Relaxed structures: Rb2NaP

One point defect at a time was put into Rb2NaP: Na vacancy; P vacancy; Rb vacancy. The perfect cell has 32 atoms. Its lattice was held, and the atoms relaxed.

Rb2NaP (P63/mmc), relaxed in r2SCAN+D4:
{"group": "P6_3/mmc", "cell": {"a": 5.289, "c": 11.086}, "sites": [["Na", "2b", 0, 0, 0.25], ["P", "2d", "1/3", "2/3", 0.75], ["Rb", "4f", "1/3", "2/3", 0.0877]]}

A neutral Na vacancy in Rb2NaP (P63/mmc), 32-atom cell, spin-polarized, relaxed in r2SCAN:
{"group": "P-6m2", "cell": {"a": 10.603, "c": 11.135}, "sites": [["Na", "1f", "2/3", "1/3", 0.5], ["Na", "3j", 0.1706, 0.3412, 0], ["Na", "3k", 0.1708, 0.3417, 0.5], ["P", "1b", 0, 0, 0.5], ["P", "1c", "1/3", "2/3", 0], ["P", "3j", 0.3144, 0.1572, 0], ["P", "3k", 0.5011, 0.0021, 0.5], ["Rb", "2g", 0, 0, 0.1653], ["Rb", "2h", "1/3", "2/3", 0.3284], ["Rb", "6n", 0.3274, 0.1637, 0.3406], ["Rb", "6n", 0.5133, 0.0267, 0.1565]]}

A neutral Na vacancy in Rb2NaP (P63/mmc), 32-atom cell, spin-polarized, relaxed in PBEsol:
{"group": "P-6m2", "cell": {"a": 10.523, "c": 11.0}, "sites": [["Na", "1b", 0, 0, 0.5], ["Na", "3j", 0.5043, 0.0085, 0], ["Na", "3k", 0.5046, 0.0092, 0.5], ["P", "1d", "1/3", "2/3", 0.5], ["P", "1e", "2/3", "1/3", 0], ["P", "3j", 0.1756, 0.3512, 0], ["P", "3k", 0.3309, 0.1654, 0.5], ["Rb", "2h", "1/3", "2/3", 0.1637], ["Rb", "2i", "2/3", "1/3", 0.3272], ["Rb", "6n", 0.1701, 0.3403, 0.3407], ["Rb", "6n", 0.305, 0.1525, 0.1566]]}

A neutral Na vacancy in Rb2NaP (P63/mmc), 32-atom cell, spin-polarized, relaxed in r2SCAN+D4:
{"group": "P-6m2", "cell": {"a": 10.578, "c": 11.086}, "sites": [["Na", "1b", 0, 0, 0.5], ["Na", "3j", 0.5039, 0.0079, 0], ["Na", "3k", 0.5041, 0.0081, 0.5], ["P", "1d", "1/3", "2/3", 0.5], ["P", "1e", "2/3", "1/3", 0], ["P", "3j", 0.1761, 0.3521, 0], ["P", "3k", 0.3312, 0.1656, 0.5], ["Rb", "2h", "1/3", "2/3", 0.1657], ["Rb", "2i", "2/3", "1/3", 0.3282], ["Rb", "6n", 0.1696, 0.3392, 0.3402], ["Rb", "6n", 0.3068, 0.1534, 0.1569]]}

A neutral P vacancy in Rb2NaP (P63/mmc), 32-atom cell, spin-polarized, relaxed in r2SCAN:
{"group": "P-6m2", "cell": {"a": 10.603, "c": 11.135}, "sites": [["Na", "1a", 0, 0, 0], ["Na", "1b", 0, 0, 0.5], ["Na", "3j", 0.0274, 0.5137, 0], ["Na", "3k", 0.5, 0, 0.5], ["P", "1d", "1/3", "2/3", 0.5], ["P", "3j", 0.1658, 0.3317, 0], ["P", "3k", 0.3324, 0.1662, 0.5], ["Rb", "2h", "1/3", "2/3", 0.1717], ["Rb", "2i", "2/3", "1/3", 0.343], ["Rb", "6n", 0.1681, 0.3363, 0.3401], ["Rb", "6n", 0.3222, 0.1611, 0.1678]]}

A neutral P vacancy in Rb2NaP (P63/mmc), 32-atom cell, spin-polarized, relaxed in PBEsol:
{"group": "P-6m2", "cell": {"a": 10.523, "c": 11.0}, "sites": [["Na", "1c", "1/3", "2/3", 0], ["Na", "1d", "1/3", "2/3", 0.5], ["Na", "3j", 0.3544, 0.1772, 0], ["Na", "3k", 0.3327, 0.1663, 0.5], ["P", "1f", "2/3", "1/3", 0.5], ["P", "3j", 0.0014, 0.5007, 0], ["P", "3k", 0.1669, 0.3337, 0.5], ["Rb", "2g", 0, 0, 0.343], ["Rb", "2i", "2/3", "1/3", 0.1689], ["Rb", "6n", 0.1739, 0.3477, 0.1688], ["Rb", "6n", 0.502, 0.004, 0.3408]]}

A neutral P vacancy in Rb2NaP (P63/mmc), 32-atom cell, spin-polarized, relaxed in r2SCAN+D4:
{"group": "P-6m2", "cell": {"a": 10.578, "c": 11.086}, "sites": [["Na", "1a", 0, 0, 0], ["Na", "1b", 0, 0, 0.5], ["Na", "3j", 0.0267, 0.5133, 0], ["Na", "3k", 0.5, 0.0001, 0.5], ["P", "1d", "1/3", "2/3", 0.5], ["P", "3j", 0.1658, 0.3317, 0], ["P", "3k", 0.3326, 0.1663, 0.5], ["Rb", "2h", "1/3", "2/3", 0.1717], ["Rb", "2i", "2/3", "1/3", 0.3423], ["Rb", "6n", 0.1682, 0.3363, 0.3397], ["Rb", "6n", 0.3224, 0.1612, 0.168]]}

A neutral Rb vacancy in Rb2NaP (P63/mmc), 32-atom cell, spin-polarized, relaxed in r2SCAN:
{"group": "P3m1", "cell": {"a": 10.603, "c": 11.135}, "sites": [["Na", "1b", "1/3", "2/3", 0.2774], ["Na", "1b", "1/3", "2/3", 0.7593], ["Na", "3d", 0.3063, 0.1532, 0.7326], ["Na", "3d", 0.3331, 0.1666, 0.2434], ["P", "1a", 0, 0, 0.2265], ["P", "1c", "2/3", "1/3", 0.7402], ["P", "3d", 0.1707, 0.3415, 0.7548], ["P", "3d", 0.501, 0.002, 0.2569], ["Rb", "1a", 0, 0, 0.9014], ["Rb", "1c", "2/3", "1/3", 0.0945], ["Rb", "1c", "2/3", "1/3", 0.4191], ["Rb", "3d", 0.0091, 0.5045, 0.5831], ["Rb", "3d", 0.1444, 0.2889, 0.4298], ["Rb", "3d", 0.1729, 0.3457, 0.0906], ["Rb", "3d", 0.5061, 0.0122, 0.9066]]}

A neutral Rb vacancy in Rb2NaP (P63/mmc), 32-atom cell, spin-polarized, relaxed in PBEsol:
{"group": "P3m1", "cell": {"a": 10.523, "c": 11.0}, "sites": [["Na", "1b", "1/3", "2/3", 0.2811], ["Na", "1b", "1/3", "2/3", 0.7617], ["Na", "3d", 0.3082, 0.1541, 0.7312], ["Na", "3d", 0.3335, 0.1667, 0.2428], ["P", "1a", 0, 0, 0.226], ["P", "1c", "2/3", "1/3", 0.7391], ["P", "3d", 0.1709, 0.3418, 0.7548], ["P", "3d", 0.5011, 0.0022, 0.2571], ["Rb", "1a", 0, 0, 0.9003], ["Rb", "1c", "2/3", "1/3", 0.0959], ["Rb", "1c", "2/3", "1/3", 0.4204], ["Rb", "3d", 0.012, 0.506, 0.5821], ["Rb", "3d", 0.1422, 0.2845, 0.4313], ["Rb", "3d", 0.1736, 0.3472, 0.0914], ["Rb", "3d", 0.5068, 0.0136, 0.9051]]}

A neutral Rb vacancy in Rb2NaP (P63/mmc), 32-atom cell, spin-polarized, relaxed in r2SCAN+D4 (doubtful):
{"group": "P3m1", "cell": {"a": 10.578, "c": 11.086}, "sites": [["Na", "1b", "1/3", "2/3", 0.2772], ["Na", "1b", "1/3", "2/3", 0.7591], ["Na", "3d", 0.3074, 0.1537, 0.733], ["Na", "3d", 0.333, 0.1665, 0.2433], ["P", "1a", 0, 0, 0.2265], ["P", "1c", "2/3", "1/3", 0.7408], ["P", "3d", 0.1707, 0.3414, 0.7548], ["P", "3d", 0.501, 0.002, 0.2566], ["Rb", "1a", 0, 0, 0.9011], ["Rb", "1c", "2/3", "1/3", 0.0935], ["Rb", "1c", "2/3", "1/3", 0.4193], ["Rb", "3d", 0.0089, 0.5044, 0.5829], ["Rb", "3d", 0.1444, 0.2887, 0.4303], ["Rb", "3d", 0.1727, 0.3454, 0.0899], ["Rb", "3d", 0.5059, 0.0118, 0.9074]]}
